Relaxed point defects in In6WO12 (R-3)

Each is one defect in a periodic cell, named by the atoms that it adds and removes. Nearby atoms may have rearranged, and its site needn't be the most stable one. Unless it was free, the lattice is the bulk crystal's, which may come from another functional.

One interstitial Br atom (BrIn24O48W4, charge -1), loosely relaxed in r2SCAN:
77
Lattice="-4.7587 -8.2424 0 4.7587 -8.2424 0 0 -5.4949 11.9346" pbc="T T T"
In 0.765 -12.939 0.155
In -2.075 -10.769 0.162
In 1.224 -9.237 0.252
O -1.273 -12.843 0.638
O -1.039 -8.985 0.629
O 2.214 -11.079 0.657
O 3.111 -8.149 0.925
O 0.854 -15.143 1.007
O -3.989 -9.675 0.979
O -1.148 -6.643 1.899
O -0.421 -4.002 1.869
O 1.542 -5.999 1.964
O 0.773 -12.772 2.364
O -1.926 -10.856 2.379
O 1.067 -9.306 2.424
In 2.216 -11.351 2.726
In -1.4 -12.808 2.821
In -0.929 -8.878 2.783
W -0.026 -5.532 2.93
In -3.846 -10.351 3.04
In 2.549 -7.936 2.992
In 1.352 -14.691 3.096
O 3.648 -9.904 3.267
O -0.836 -14.706 3.506
O -2.83 -8.399 3.5
O -1.739 -5.088 3.948
O 1.039 -4.24 3.969
O 0.328 -6.922 4.13
O 1.485 -11.038 4.77
O -0.759 -9.546 4.832
O -1.023 -12.367 4.925
O 2.625 -8.161 5.154
In 3.402 -10.189 5.307
O -3.937 -10.11 5.275
O 1.113 -14.911 5.412
In -0.861 -14.517 5.747
In -2.619 -8.612 5.813
W -0.06 -10.977 5.904
In 2.556 -13.51 6.095
In -3.384 -12.053 6.071
In 0.812 -7.608 6.133
O 3.902 -11.943 6.387
O -2.716 -14.032 6.492
O -1.219 -7.214 6.496
O 0.694 -12.407 6.903
O -1.739 -10.799 6.904
O 0.693 -9.693 7.033
Br -1.256 -17.443 7.637
O 1.569 -16.733 8.08
O -0.401 -14.791 8.157
O 2.768 -13.542 8.274
O -3.634 -12.206 8.258
O 0.785 -7.293 8.33
In -2.489 -14.074 8.74
In 3.913 -11.783 8.741
In -1.389 -7.255 8.734
In 0.814 -12.996 9.021
In -2.33 -10.672 9.025
In 1.209 -9.203 9.177
W 0.15 -16.297 9.447
O -1.175 -12.486 9.427
O 1.968 -11.153 9.428
O -0.904 -9.21 9.486
O 0.395 -18.225 9.766
O -1.77 -16.046 9.89
O 1.418 -15.021 9.968
O -3.182 -13.695 10.77
O 3.973 -12.367 10.8
O -0.714 -6.88 10.785
O 0.069 -16.45 11.342
O 0.733 -12.818 11.328
O -2.123 -10.724 11.326
O 1.188 -9.384 11.359
In -1.438 -12.651 11.662
In 2.174 -11.399 11.678
In -0.81 -8.94 11.698
W 0.031 -5.516 11.863

One interstitial Br atom (BrIn24O48W4, charge +1), loosely relaxed in r2SCAN:
77
Lattice="-4.7587 -8.2424 0 4.7587 -8.2424 0 0 -5.4949 11.9346" pbc="T T T"
In 1.324 -9.236 0.208
In 0.908 -13.042 0.26
In -2.202 -10.813 0.362
O 2.055 -11.138 0.548
O -1.1 -12.718 0.631
O -0.899 -9.174 0.56
O 3.173 -8.07 1
O 0.939 -15.148 1.086
O -4.003 -9.64 1.057
O -0.953 -6.753 1.897
O 1.63 -5.785 2.004
O -0.635 -3.997 1.986
O 1.136 -9.317 2.417
O 0.888 -12.762 2.477
O -1.972 -10.841 2.519
In 2.242 -11.214 2.73
In -0.873 -8.877 2.741
In -1.368 -12.816 2.775
W -0.029 -5.497 2.984
In 2.528 -7.883 3.118
In 1.352 -14.685 3.189
In -3.901 -10.26 3.185
O -0.81 -14.674 3.546
O 3.611 -9.835 3.544
O -2.757 -8.375 3.548
O 0.614 -7.013 4.044
O 0.965 -4.197 4.035
O -1.568 -5.381 4.09
O 1.578 -11.236 4.816
O -0.707 -9.582 4.82
O -1.017 -12.35 4.938
O -3.9 -10.036 5.425
O 2.797 -7.992 5.389
O 1.123 -14.815 5.467
In -0.856 -14.484 5.794
W -0.034 -11.03 5.752
In 3.31 -9.959 5.764
In -2.567 -8.504 5.768
In -3.529 -11.971 6.084
In 0.831 -7.494 6.109
In 2.536 -13.432 6.173
O -2.716 -13.851 6.538
O 3.844 -11.852 6.508
O -1.192 -7.153 6.475
O 1.148 -9.564 6.728
O 0.765 -12.265 7.078
O -1.294 -10.65 7.15
O -0.857 -17.709 7.878
O 1.681 -16.795 7.948
O -0.51 -14.904 8.059
O 2.793 -13.553 8.349
O -3.62 -11.944 8.259
O 0.517 -6.921 8.274
In 0.583 -10.252 8.566
In -2.454 -13.683 8.669
In 3.883 -11.701 8.757
In -1.515 -7.268 8.827
W 0.047 -16.549 8.972
In 0.89 -13.251 9.17
In -2.341 -10.585 9.196
Br 1.75 -7.86 9.333
O -1 -12.357 9.422
O 2.001 -11.247 9.542
O -0.864 -9.169 9.54
O 1.265 -15.254 9.99
O 0.684 -18.039 10.051
O -1.152 -16.424 10.371
O -3.124 -13.593 10.784
O 4.058 -12.277 10.845
O -0.747 -6.829 10.877
O 0.825 -12.854 11.373
O -1.955 -10.776 11.424
O 1.177 -9.479 11.643
In -1.334 -12.721 11.729
In 2.216 -11.327 11.774
In -0.775 -8.927 11.767
W -4.717 -13.698 11.91

One interstitial Br atom (BrIn24O48W4, charge +3), loosely relaxed in r2SCAN:
77
Lattice="-4.7587 -8.2424 0 4.7587 -8.2424 0 0 -5.4949 11.9346" pbc="T T T"
In 0.851 -13.018 0.202
In -2.256 -10.731 0.173
In 1.337 -9.146 0.216
O -1.143 -12.665 0.532
O 1.887 -11.086 0.549
O -0.885 -9.178 0.501
O 3.111 -7.961 1.004
O 0.573 -1.507 0.998
O 0.928 -15.198 1.068
O -0.833 -3.995 1.839
O 1.58 -5.588 1.921
O -0.858 -6.83 1.974
O 0.862 -12.777 2.434
O -2.016 -10.836 2.365
O 1.088 -9.199 2.533
In -0.984 -8.982 2.653
In -1.34 -12.746 2.766
In 2.032 -11.146 2.79
W -0.062 -5.295 2.813
In -3.895 -10.245 3.111
In 2.707 -7.94 3.11
In 1.396 -14.684 3.161
O 3.6 -9.93 3.418
O -0.78 -14.615 3.504
O -2.813 -8.406 3.536
O 0.819 -4.067 3.947
O -1.525 -5.436 4.05
O 1.066 -6.559 4.133
O -1.073 -12.257 4.917
O -0.793 -9.651 4.92
O 1.59 -11.184 4.979
Br 0.023 -7.683 5.014
O 3.11 -8.139 5.289
O 1.167 -14.812 5.41
O -3.864 -10.155 5.366
In 3.526 -10.178 5.601
In -0.808 -14.293 5.714
In -2.781 -8.509 5.808
In 2.496 -13.376 6.108
In -3.364 -12.069 6.089
W -0.052 -11.031 6.086
O -1.077 -7.162 6.412
O 3.962 -12.005 6.485
O -2.72 -13.967 6.585
O 0.533 -12.598 7.003
In 2.042 -7.941 6.982
O -1.605 -10.849 7.093
O 0.878 -9.788 7.159
O -1.064 -17.758 7.77
O 1.592 -16.569 7.892
O -0.877 -15.148 7.87
O 2.739 -13.609 8.303
O -3.639 -12.071 8.359
O 0.893 -7.358 8.597
In 3.883 -11.632 8.681
In -2.6 -13.883 8.811
In -1.328 -7.248 8.765
W -0.046 -16.5 9.006
In 0.868 -13.051 9.153
In -2.259 -10.707 9.179
In 1.192 -9.348 9.388
O -1.126 -12.578 9.515
O 2.003 -11.221 9.523
O -0.937 -9.157 9.529
O 0.612 -18.017 9.927
O -1.619 -16.499 10.043
O 0.789 -15.163 9.978
O 4.157 -12.299 10.792
O 3.721 -14.999 10.867
O -3.14 -13.92 10.89
O 0.838 -12.79 11.367
O -2.029 -10.792 11.412
O 1.058 -9.417 11.493
In -1.329 -12.722 11.737
In -0.939 -8.8 11.723
In 2.259 -11.346 11.773
W -4.74 -13.688 11.896

One interstitial Br atom (BrIn24O48W4, atomic moments summing to 0.9 μB), loosely relaxed in r2SCAN:
77
Lattice="-4.7587 -8.2424 0 4.7587 -8.2424 0 0 -5.4949 11.9346" pbc="T T T"
In 0.739 -13.025 0.126
In -2.14 -10.763 0.226
In 1.212 -9.172 0.265
O -1.274 -12.812 0.619
O 2.082 -11.098 0.55
O -1.046 -9 0.641
O 3.097 -8.122 0.914
O 0.872 -15.17 1.017
O -4.015 -9.676 1.007
O -0.551 -4.006 1.849
O -1.138 -6.662 1.9
O 1.535 -5.935 1.957
O 0.781 -12.786 2.345
O -1.943 -10.853 2.407
O 1.074 -9.307 2.417
In 2.195 -11.339 2.682
In -1.395 -12.805 2.81
In -0.923 -8.874 2.794
W -0.051 -5.52 2.941
In 2.544 -7.926 2.999
In 1.359 -14.689 3.107
In -3.861 -10.326 3.073
O 3.623 -9.906 3.257
O -0.834 -14.702 3.495
O -2.825 -8.395 3.511
O -1.737 -5.123 3.967
O 0.983 -4.213 3.957
O 0.348 -6.925 4.106
O 1.474 -11.057 4.758
O -0.742 -9.528 4.842
O -1.044 -12.356 4.92
O 2.636 -8.159 5.16
In 3.391 -10.196 5.304
O -3.951 -10.093 5.288
O 1.112 -14.908 5.425
In -0.868 -14.511 5.72
In -2.597 -8.603 5.79
W -0.058 -10.983 5.896
In 2.555 -13.51 6.105
In -3.391 -12.044 6.064
In 0.826 -7.619 6.126
O 3.898 -11.945 6.394
O -2.718 -14.029 6.49
O -1.187 -7.205 6.515
O 0.683 -12.414 6.91
O -1.748 -10.795 6.899
O 0.687 -9.705 7.041
Br -1.277 -17.477 7.661
O 1.568 -16.674 8.004
O -0.414 -14.809 8.168
O 2.77 -13.543 8.291
O -3.635 -12.212 8.264
O 0.859 -7.324 8.368
In -2.49 -14.048 8.728
In 3.92 -11.779 8.743
In -1.323 -7.232 8.731
In 0.826 -12.975 9.025
In -2.297 -10.707 9.019
In 1.197 -9.245 9.186
W 0.254 -16.269 9.353
O -1.166 -12.507 9.428
O 1.98 -11.165 9.457
O -0.926 -9.198 9.47
O 0.487 -18.175 9.751
O -1.624 -16.138 9.984
O 1.478 -15.042 9.988
O -3.173 -13.744 10.775
O 4.025 -12.324 10.818
O -0.718 -6.884 10.8
O 0.06 -16.418 11.339
O 0.723 -12.805 11.315
O -2.124 -10.752 11.319
O 1.16 -9.368 11.359
In -1.447 -12.668 11.681
In 2.17 -11.392 11.698
In -0.856 -8.956 11.687
W 0.033 -5.522 11.866

One interstitial Br atom (BrIn24O48W4, charge +2, atomic moments summing to 0.9 μB), loosely relaxed in r2SCAN:
77
Lattice="-4.7587 -8.2424 0 4.7587 -8.2424 0 0 -5.4949 11.9346" pbc="T T T"
W 0.024 -16.427 0.017
In 0.83 -13.037 0.183
In -2.228 -10.735 0.192
In 1.376 -9.187 0.19
O -1.162 -12.674 0.532
O 1.874 -11.151 0.508
O -0.859 -9.182 0.509
O -4.114 -9.684 1.039
O 3.122 -7.959 1.041
O 0.898 -15.157 1.082
O 1.534 -5.539 1.839
O -0.768 -3.943 1.818
O -0.955 -6.786 1.902
O 0.834 -12.784 2.424
O -1.98 -10.827 2.389
O 1.149 -9.326 2.438
In -0.868 -8.926 2.701
In -1.345 -12.758 2.766
In 2.09 -11.227 2.789
W -0.07 -5.317 2.777
In -3.85 -10.266 3.116
In 1.385 -14.689 3.165
In 2.683 -8.01 3.158
O 3.639 -9.978 3.438
O -0.823 -14.628 3.508
O -2.745 -8.403 3.518
O 0.861 -6.93 3.797
O -1.616 -5.313 3.969
O 0.866 -4.227 3.99
O -1.047 -12.238 4.895
O -0.684 -9.571 4.861
O 1.614 -11.156 4.991
O -3.828 -10.174 5.313
O 3.145 -8.142 5.297
O 1.196 -14.857 5.375
Br 0.089 -6.949 5.478
In 3.565 -10.184 5.622
In -0.73 -14.25 5.742
In -2.674 -8.557 5.76
W -0.062 -10.902 5.972
In 2.447 -13.358 6.137
In -3.327 -12.052 6.113
O 3.983 -12.027 6.484
O -2.621 -13.929 6.587
O -1.34 -7.268 6.735
O 0.536 -12.605 6.949
O -1.624 -10.837 7.041
In 2.058 -7.988 6.979
O 0.831 -9.784 7.192
O -1.202 -17.784 7.788
O 1.39 -16.815 7.817
O -0.874 -15.161 7.888
O 2.752 -13.534 8.377
O -3.642 -12.095 8.361
O 0.902 -7.325 8.593
In 3.881 -11.609 8.707
In -2.584 -13.9 8.832
In -1.323 -7.172 8.869
W -0.026 -16.513 8.994
In 0.852 -12.999 9.101
In -2.278 -10.689 9.127
In 1.208 -9.308 9.389
O -1.128 -12.571 9.501
O -0.969 -9.129 9.506
O 1.982 -11.192 9.55
O 0.534 -18.079 9.935
O 0.905 -15.207 9.918
O -1.625 -16.465 10.055
O 4.135 -12.32 10.807
O 3.703 -15.029 10.95
O -3.152 -13.894 10.899
O 0.851 -12.83 11.342
O -2.046 -10.821 11.367
O 1.046 -9.384 11.484
In -1.317 -12.745 11.713
In 2.254 -11.357 11.745
In -0.97 -8.87 11.691

One interstitial Br atom (BrIn24O48W4, charge +3), loosely relaxed in HSE06:
77
Lattice="-4.7587 -8.2424 0 4.7587 -8.2424 0 0 -5.4949 11.9346" pbc="T T T"
In 0.85 -13.002 0.221
In -2.25 -10.754 0.186
In 1.335 -9.145 0.217
O -1.15 -12.674 0.534
O -0.888 -9.179 0.49
O 1.885 -11.077 0.57
O -4.123 -9.708 1.009
O 3.112 -8.023 1.007
O 0.887 -15.179 1.076
O -0.801 -3.983 1.807
O 1.579 -5.593 1.942
O -0.835 -6.822 1.975
O 0.853 -12.768 2.429
O -2.004 -10.84 2.368
O 1.076 -9.176 2.572
In -0.997 -8.972 2.628
In -1.336 -12.753 2.777
In 2.013 -11.139 2.82
W -0.07 -5.273 2.806
In -3.878 -10.239 3.124
In 2.746 -7.963 3.103
In 1.38 -14.676 3.166
O 3.611 -9.946 3.417
O -0.786 -14.624 3.508
O -2.799 -8.395 3.534
O 0.801 -4.044 3.94
O -1.566 -5.393 4
O 1.007 -6.474 4.224
O -1.038 -12.293 4.917
O 1.6 -11.172 4.994
O -0.872 -9.72 4.958
Br 0.068 -7.708 4.96
O 3.098 -8.137 5.288
O 1.175 -14.816 5.4
O -3.857 -10.153 5.384
In 3.526 -10.174 5.601
In -0.789 -14.277 5.738
In -2.786 -8.493 5.805
In 2.464 -13.333 6.074
In -3.395 -12.08 6.097
W -0.091 -11.001 6.071
O -1.013 -7.148 6.243
O 3.957 -12.001 6.485
O -2.703 -13.954 6.613
O 0.549 -12.613 6.986
In 2.041 -7.932 6.981
O 0.877 -9.783 7.149
O -1.571 -10.932 7.158
O -1.03 -17.762 7.783
O 1.619 -16.547 7.885
O -0.886 -15.17 7.866
O 2.752 -13.633 8.27
O -3.658 -12.067 8.373
O 0.882 -7.365 8.594
In 3.863 -11.667 8.672
In -2.614 -13.879 8.811
In -1.351 -7.254 8.8
W -0.049 -16.509 9.01
In 0.866 -13.051 9.113
In -2.265 -10.73 9.203
In 1.174 -9.358 9.369
O -1.127 -12.601 9.53
O 1.999 -11.224 9.51
O -0.949 -9.171 9.536
O 0.64 -17.987 9.943
O 0.803 -15.151 9.95
O -1.598 -16.49 10.053
O 4.108 -12.321 10.805
O -3.154 -13.868 10.882
O -0.997 -6.787 10.883
O 0.851 -12.796 11.357
O -2.042 -10.804 11.424
O 1.058 -9.411 11.476
In -1.3 -12.72 11.725
In -0.954 -8.816 11.712
In 2.249 -11.343 11.769
W -4.729 -13.686 11.904

One interstitial Br atom (BrIn24O48W4, charge +2, atomic moments summing to 0.9 μB), loosely relaxed in HSE06:
77
Lattice="-4.7587 -8.2424 0 4.7587 -8.2424 0 0 -5.4949 11.9346" pbc="T T T"
W 0.025 -16.427 0.01
In 0.835 -13.028 0.186
In -2.225 -10.746 0.189
In 1.355 -9.18 0.209
O -1.161 -12.682 0.537
O 1.882 -11.135 0.514
O -0.876 -9.18 0.511
O -4.095 -9.675 1.028
O 3.133 -8.012 1.043
O 0.884 -15.156 1.081
O -0.775 -3.965 1.815
O -0.927 -6.801 1.904
O 1.536 -5.569 1.857
O 0.846 -12.786 2.417
O -1.988 -10.834 2.386
O 1.137 -9.31 2.444
In -0.885 -8.93 2.696
In -1.335 -12.759 2.76
In 2.075 -11.211 2.788
W -0.071 -5.322 2.778
In -3.854 -10.258 3.11
In 1.371 -14.69 3.168
In 2.678 -8.008 3.161
O 3.639 -9.984 3.431
O -0.831 -14.626 3.511
O -2.75 -8.401 3.523
O 0.846 -6.924 3.851
O -1.6 -5.364 3.97
O 0.846 -4.228 3.987
O -1.008 -12.232 4.878
O -0.674 -9.578 4.854
O 1.62 -11.162 4.99
O -3.825 -10.176 5.311
O 3.138 -8.153 5.292
O 1.186 -14.844 5.376
Br 0.112 -6.937 5.51
In 3.563 -10.192 5.614
In -0.729 -14.226 5.743
In -2.699 -8.54 5.759
W -0.066 -10.889 5.965
In 2.435 -13.347 6.135
In -3.345 -12.047 6.118
O 3.972 -12.028 6.487
O -2.595 -13.896 6.596
O -1.332 -7.288 6.707
O 0.545 -12.6 6.947
O -1.61 -10.851 7.04
In 2.091 -7.997 6.993
O 0.835 -9.787 7.179
O -1.197 -17.789 7.79
O 1.37 -16.794 7.816
O -0.887 -15.174 7.898
O 2.745 -13.55 8.366
O -3.652 -12.075 8.365
O 0.917 -7.324 8.585
In 3.868 -11.612 8.704
In -2.587 -13.883 8.819
In -1.286 -7.168 8.855
W -0.023 -16.509 9.005
In 0.855 -12.99 9.097
In -2.274 -10.694 9.132
In 1.205 -9.311 9.383
O -1.125 -12.571 9.503
O -0.97 -9.129 9.497
O 1.978 -11.194 9.55
O 0.551 -18.063 9.942
O 0.876 -15.2 9.93
O -1.626 -16.493 10.052
O 4.102 -12.33 10.816
O -3.161 -13.854 10.89
O -1.008 -6.797 10.934
O 0.855 -12.833 11.344
O -2.047 -10.817 11.368
O 1.043 -9.382 11.486
In -1.312 -12.739 11.708
In 2.242 -11.349 11.745
In -0.972 -8.865 11.686

One interstitial Br atom (BrIn24O48W4, charge +1), loosely relaxed in HSE06:
77
Lattice="-4.7587 -8.2424 0 4.7587 -8.2424 0 0 -5.4949 11.9346" pbc="T T T"
In 1.327 -9.23 0.206
In 0.918 -13.031 0.261
In -2.195 -10.81 0.356
O -1.095 -12.717 0.614
O 2.063 -11.13 0.556
O -0.897 -9.179 0.564
O 3.184 -8.087 1.014
O 0.924 -15.136 1.081
O -3.984 -9.613 1.067
O -0.934 -6.778 1.913
O 1.621 -5.749 1.999
O -0.653 -4.022 1.983
O 1.135 -9.307 2.417
O 0.895 -12.767 2.471
O -1.984 -10.855 2.517
In 2.235 -11.206 2.729
In -0.88 -8.899 2.741
In -1.355 -12.822 2.753
W -0.031 -5.497 2.981
In 2.53 -7.89 3.126
In 1.344 -14.692 3.189
In -3.894 -10.252 3.2
O -0.819 -14.671 3.539
O 3.616 -9.845 3.547
O -2.757 -8.378 3.551
O 0.659 -6.979 4.047
O 0.921 -4.186 4.04
O -1.565 -5.408 4.087
O 1.574 -11.215 4.808
O -0.71 -9.592 4.82
O -1.01 -12.352 4.925
O -3.891 -10.043 5.435
O 2.802 -7.993 5.39
O 1.112 -14.816 5.458
W -0.036 -11.044 5.748
In -0.865 -14.487 5.783
In 3.299 -9.961 5.761
In -2.571 -8.502 5.77
In -3.576 -11.989 6.085
In 0.829 -7.499 6.101
In 2.539 -13.455 6.172
O 3.823 -11.852 6.518
O -1.19 -7.151 6.456
O -2.713 -13.846 6.554
O 1.165 -9.558 6.706
O 0.773 -12.267 7.052
O -1.246 -10.656 7.161
O -0.844 -17.706 7.886
O 1.687 -16.784 7.953
O -0.482 -14.916 8.063
O 2.781 -13.563 8.34
O -3.627 -11.928 8.265
O 0.502 -6.971 8.278
In 0.612 -10.206 8.548
In -2.466 -13.67 8.674
In 3.87 -11.74 8.765
In -1.531 -7.266 8.856
W 0.047 -16.552 8.967
In 0.881 -13.247 9.168
In -2.324 -10.587 9.204
Br 1.754 -7.825 9.318
O -1.015 -12.382 9.431
O 1.985 -11.257 9.527
O -0.85 -9.177 9.541
O 1.267 -15.235 9.996
O 0.72 -17.999 10.07
O -1.167 -16.415 10.342
O -3.136 -13.583 10.796
O 4.032 -12.295 10.847
O -0.735 -6.841 10.894
O 0.829 -12.846 11.381
O -1.947 -10.783 11.432
O 1.177 -9.454 11.643
In -1.332 -12.728 11.735
In 2.202 -11.306 11.761
In -0.779 -8.941 11.765
W -4.72 -13.702 11.924

One interstitial Br atom (BrIn24O48W4, atomic moments summing to 0.9 μB), loosely relaxed in HSE06:
77
Lattice="-4.7587 -8.2424 0 4.7587 -8.2424 0 0 -5.4949 11.9346" pbc="T T T"
In 0.753 -13 0.111
In -2.155 -10.765 0.226
In 1.219 -9.178 0.27
O -1.27 -12.817 0.594
O 2.101 -11.076 0.565
O -1.062 -9.011 0.649
O 3.116 -8.13 0.922
O 0.888 -15.162 0.991
O -4.036 -9.667 1.017
O -1.092 -6.689 1.925
O -0.551 -4.032 1.858
O 1.555 -5.898 1.98
O 0.796 -12.782 2.319
O -1.976 -10.876 2.396
O 1.069 -9.282 2.425
In 2.205 -11.335 2.679
In -1.365 -12.813 2.768
In -0.938 -8.89 2.782
In 2.55 -7.929 3.004
W -0.035 -5.516 2.955
In 1.372 -14.685 3.086
In -3.863 -10.317 3.098
O 3.621 -9.913 3.28
O -0.82 -14.708 3.471
O -2.829 -8.39 3.508
O -1.751 -5.167 3.957
O 0.915 -4.189 3.997
O 0.392 -6.887 4.137
O 1.476 -11.044 4.76
O -0.793 -9.568 4.826
O -1.007 -12.365 4.871
O 2.662 -8.135 5.179
In 3.384 -10.172 5.335
O -3.954 -10.073 5.31
O 1.104 -14.892 5.423
In -0.876 -14.489 5.671
In -2.61 -8.57 5.776
W -0.072 -10.991 5.876
In 2.554 -13.514 6.09
In -3.43 -12.031 6.09
In 0.85 -7.594 6.145
O 3.882 -11.942 6.391
O -2.696 -14.002 6.503
O -1.172 -7.204 6.506
O 0.668 -12.403 6.904
O -1.739 -10.86 6.906
O 0.668 -9.688 6.998
Br -1.289 -17.514 7.7
O 1.567 -16.633 7.976
O -0.431 -14.82 8.201
O 2.747 -13.555 8.273
O -3.66 -12.21 8.281
O 0.881 -7.337 8.375
In -2.493 -14.038 8.73
In -1.317 -7.232 8.719
In 3.892 -11.818 8.752
In 0.808 -12.995 9.015
In -2.292 -10.725 9.022
In 1.155 -9.282 9.16
W 0.278 -16.264 9.348
O -1.17 -12.513 9.444
O 1.946 -11.191 9.457
O -0.944 -9.196 9.464
O 0.566 -18.148 9.75
O -1.575 -16.165 10.011
O 1.498 -15.055 10.001
O -3.168 -13.76 10.783
O 4.014 -12.325 10.82
O -0.706 -6.867 10.786
O 0.037 -16.402 11.313
O 0.725 -12.817 11.333
O -2.105 -10.752 11.335
O 1.151 -9.354 11.338
In -1.448 -12.672 11.698
In 2.16 -11.387 11.689
In -0.862 -8.95 11.691
W 0.035 -5.525 11.87

One interstitial Br atom (BrIn24O48W4, charge -1), loosely relaxed in HSE06:
77
Lattice="-4.7587 -8.2424 0 4.7587 -8.2424 0 0 -5.4949 11.9346" pbc="T T T"
In 0.771 -12.923 0.145
In -2.063 -10.777 0.151
In 1.231 -9.233 0.256
O -1.269 -12.855 0.621
O -1.053 -8.988 0.631
O 2.229 -11.06 0.665
O 3.125 -8.153 0.931
O 0.857 -15.153 0.997
O -4.009 -9.674 0.984
O -1.123 -6.65 1.912
O -0.415 -4.021 1.87
O 1.554 -5.984 1.989
O 0.786 -12.775 2.34
O -1.95 -10.874 2.364
O 1.061 -9.284 2.425
In 2.217 -11.352 2.733
In -1.381 -12.813 2.797
In -0.942 -8.899 2.772
W -0.02 -5.531 2.942
In 2.555 -7.936 2.994
In 1.359 -14.69 3.085
In -3.852 -10.349 3.052
O 3.645 -9.915 3.278
O -0.825 -14.706 3.491
O -2.829 -8.397 3.494
O -1.751 -5.108 3.938
O 0.993 -4.226 3.994
O 0.34 -6.889 4.158
O 1.486 -11.027 4.77
O -0.787 -9.574 4.819
O -0.994 -12.367 4.892
O 2.637 -8.141 5.163
In 3.399 -10.172 5.325
O -3.936 -10.093 5.287
O 1.107 -14.902 5.411
In -0.865 -14.5 5.716
In -2.628 -8.591 5.801
W -0.069 -10.979 5.892
In 2.558 -13.514 6.087
In -3.414 -12.043 6.09
In 0.826 -7.586 6.151
O 3.891 -11.94 6.382
O -2.695 -14.01 6.506
O -1.216 -7.221 6.493
O 0.686 -12.4 6.892
O -1.735 -10.838 6.902
O 0.681 -9.681 7.004
Br -1.261 -17.458 7.653
O 1.567 -16.714 8.084
O -0.401 -14.8 8.179
O 2.755 -13.552 8.262
O -3.648 -12.2 8.274
O 0.793 -7.298 8.334
In -2.483 -14.08 8.749
In 3.898 -11.808 8.749
In -1.391 -7.259 8.733
In 0.804 -13.008 9.01
In -2.323 -10.682 9.021
In 1.2 -9.215 9.163
W 0.158 -16.298 9.448
O -1.177 -12.492 9.438
O 1.954 -11.165 9.425
O -0.908 -9.214 9.484
O 0.424 -18.211 9.766
O -1.752 -16.052 9.889
O 1.418 -15.024 9.978
O -3.181 -13.703 10.777
O 3.964 -12.375 10.803
O -0.714 -6.875 10.783
O 0.736 -12.823 11.34
O -2.12 -10.723 11.335
O 1.19 -9.372 11.347
O 0.082 -16.446 11.35
In -1.436 -12.65 11.666
In 2.166 -11.395 11.666
In -0.808 -8.936 11.697
W 0.033 -5.522 11.869
